Relaxed surfaces of Hf8RuTe6 (Pmmn)

Miller indices refer to the conventional cell with roughly a = 3.7 Å, b = 25.9 Å, c = 7.6 Å. A slab's termination, or an adsorbate's site, needn't be the most stable one. Unless it was free, the lattice is the bulk crystal's, which may come from another functional.

A (001) slab (32 Hf, 4 Ru and 24 Te atoms), relaxed in r2SCAN:
60
Lattice="3.768 0 0 0 26.16 0 0 0 29.482" pbc="T T F"
Hf 0.942 19.62 7.884
Te 2.826 17.46 7.975
Te 2.826 21.78 7.975
Te 2.826 2.62 8.479
Te 2.826 10.46 8.479
Hf 0.942 4.852 9.037
Hf 0.942 8.228 9.037
Te 0.942 14.272 9.042
Te 0.942 24.968 9.042
Ru 2.826 6.54 9.875
Hf 2.826 19.62 10.197
Hf 0.942 1.403 10.297
Hf 0.942 11.677 10.297
Hf 0.942 17.003 10.274
Hf 0.942 22.237 10.274
Hf 2.826 14.41 11.166
Hf 2.826 24.83 11.166
Hf 2.826 3.923 11.392
Hf 2.826 9.157 11.392
Hf 0.942 6.54 11.721
Ru 0.942 19.62 12.343
Te 2.826 1.207 12.443
Te 2.826 11.873 12.443
Hf 2.826 17.811 12.776
Hf 2.826 21.429 12.776
Te 0.942 15.506 13.009
Te 0.942 23.734 13.009
Te 0.942 4.35 13.711
Te 0.942 8.73 13.711
Hf 2.826 6.54 14.506
Hf 0.942 19.62 14.976
Te 2.826 17.43 15.771
Te 2.826 21.81 15.771
Te 2.826 2.426 16.473
Te 2.826 10.654 16.473
Hf 0.942 4.731 16.706
Hf 0.942 8.349 16.706
Te 0.942 14.287 17.039
Te 0.942 24.953 17.039
Ru 2.826 6.54 17.139
Hf 2.826 19.62 17.761
Hf 0.942 17.003 18.09
Hf 0.942 22.237 18.09
Hf 0.942 1.33 18.316
Hf 0.942 11.75 18.316
Hf 2.826 3.923 19.208
Hf 2.826 9.157 19.208
Hf 2.826 14.483 19.185
Hf 2.826 24.757 19.185
Hf 0.942 6.54 19.285
Ru 0.942 19.62 19.607
Te 2.826 1.192 20.44
Te 2.826 11.888 20.44
Hf 2.826 17.932 20.445
Hf 2.826 21.308 20.445
Te 0.942 15.7 21.003
Te 0.942 23.54 21.003
Te 0.942 4.38 21.507
Te 0.942 8.7 21.507
Hf 2.826 6.54 21.598

A (011) slab (32 Hf, 4 Ru and 24 Te atoms), relaxed in r2SCAN with the first 36 atoms held:
60
Lattice="3.768 0 0 0 27.2705 0 0 0 32.8384" pbc="T T F"
Hf 0.942 0.08 11.89
Hf 2.826 2.809 12.006
Te 2.826 17.108 12.638
Te 0.942 7.986 12.811
Hf 0.942 22.285 13.443
Hf 2.826 25.015 13.559
Te 2.826 0.58 13.963
Te 0.942 3.88 14.02
Hf 2.826 6.143 14.129
Hf 2.826 19.758 14.058
Te 0.942 14.365 14.475
Te 2.826 10.642 14.889
Hf 0.942 17.3 14.911
Te 0.942 24.496 15.632
Hf 0.942 8.499 15.789
Hf 2.826 22.207 16.038
Ru 0.942 20.37 16.137
Hf 0.942 12.202 16.351
Hf 2.826 15.069 16.488
Ru 2.826 6.901 16.701
Hf 0.942 5.063 16.801
Hf 2.826 18.772 17.049
Te 2.826 2.775 17.206
Hf 2.826 9.971 17.928
Te 0.942 16.629 17.949
Te 2.826 12.905 18.364
Hf 0.942 21.127 18.71
Hf 0.942 7.513 18.781
Te 2.826 23.391 18.819
Te 0.942 26.691 18.875
Hf 0.942 2.256 19.279
Hf 2.826 4.985 19.396
Te 2.826 19.284 20.028
Te 0.942 10.162 20.2
Hf 0.942 24.461 20.832
Hf 2.826 27.191 20.948
Te 2.826 8.12 7.265
Hf 0.942 6.074 8.419
Hf 0.942 9.605 8.856
Hf 0.942 2.882 9.495
Ru 2.826 4.768 9.691
Te 2.826 0.596 9.751
Hf 2.826 7.707 10.438
Te 2.826 10.764 10.56
Te 2.826 21.204 11.331
Hf 0.942 5.345 11.487
Te 0.942 24.517 11.485
Hf 0.942 19.109 11.839
Hf 2.826 8.161 20.999
Te 2.826 2.754 21.353
Hf 2.826 21.926 21.351
Te 0.942 6.067 21.507
Te 0.942 16.507 22.278
Hf 0.942 19.563 22.401
Ru 0.942 22.502 23.147
Te 0.942 26.675 23.087
Hf 2.826 24.388 23.343
Hf 2.826 17.665 23.982
Hf 2.826 21.197 24.419
Te 0.942 19.15 25.574

A (012) slab (48 Hf, 6 Ru and 36 Te atoms), relaxed in r2SCAN with the first 54 atoms held:
90
Lattice="3.768 0 0 0 52.884 0 0 0 30.2975" pbc="T T F"
Hf 2.826 45.775 11.761
Hf 0.942 34.385 11.902
Hf 2.826 51.05 12.001
Hf 0.942 43.222 12.262
Hf 0.942 30.841 12.424
Te 2.826 28.518 12.505
Ru 2.826 32.675 12.582
Te 0.942 8.412 12.691
Hf 0.942 19.478 12.748
Te 2.826 0.917 12.798
Hf 0.942 37.972 12.975
Te 2.826 21.704 13.172
Te 0.942 4.177 13.315
Hf 2.826 40.793 13.512
Hf 2.826 6.403 13.739
Te 0.942 24.964 13.689
Te 2.826 17.469 13.796
Ru 0.942 46.09 13.905
Te 0.942 50.247 13.982
Hf 2.826 47.924 14.063
Hf 2.826 35.543 14.225
Hf 0.942 27.715 14.486
Hf 2.826 44.38 14.585
Hf 0.942 32.99 14.726
Hf 2.826 30.401 14.982
Te 2.826 10.751 15.121
Te 2.826 38.388 15.067
Te 0.942 14.496 15.23
Te 0.942 42.133 15.177
Hf 0.942 22.483 15.315
Hf 2.826 19.894 15.571
Hf 0.942 8.504 15.712
Hf 2.826 25.169 15.812
Hf 0.942 17.341 16.073
Hf 0.942 4.96 16.234
Te 2.826 2.637 16.316
Ru 2.826 6.794 16.392
Te 0.942 35.415 16.502
Te 2.826 27.92 16.608
Hf 0.942 46.481 16.559
Hf 0.942 12.091 16.786
Te 2.826 48.707 16.983
Te 0.942 31.18 17.125
Hf 2.826 14.912 17.322
Hf 2.826 33.406 17.549
Te 0.942 51.967 17.5
Te 2.826 44.472 17.606
Ru 0.942 20.209 17.716
Te 0.942 24.366 17.792
Hf 2.826 22.043 17.874
Hf 2.826 9.662 18.035
Hf 0.942 1.834 18.296
Hf 2.826 18.499 18.396
Hf 0.942 7.109 18.537
Te 2.826 9.305 7.218
Hf 0.942 7.121 8.077
Te 2.826 1.51 8.596
Hf 0.942 3.812 8.678
Hf 0.942 10.556 8.999
Ru 2.826 5.646 9.155
Te 2.826 47.577 9.252
Hf 0.942 45.43 9.47
Te 2.826 43.317 9.897
Te 0.942 50.84 9.874
Hf 2.826 8.455 10.303
Hf 0.942 0.708 10.642
Te 2.826 11.467 10.847
Hf 0.942 5.968 11.01
Hf 2.826 3.356 11.151
Te 2.826 36.61 11.269
Te 0.942 40.377 11.42
Hf 0.942 48.359 11.479
Hf 2.826 4.525 18.818
Te 2.826 12.507 18.877
Te 0.942 16.274 19.028
Hf 0.942 49.528 19.147
Hf 2.826 46.916 19.288
Te 0.942 41.417 19.451
Hf 2.826 52.176 19.656
Hf 0.942 44.429 19.994
Te 2.826 2.044 20.423
Te 0.942 9.567 20.401
Hf 2.826 7.454 20.827
Te 0.942 5.307 21.046
Ru 0.942 47.238 21.143
Hf 2.826 42.328 21.298
Hf 2.826 49.072 21.619
Te 0.942 51.374 21.702
Hf 2.826 45.763 22.22
Te 0.942 43.579 23.08
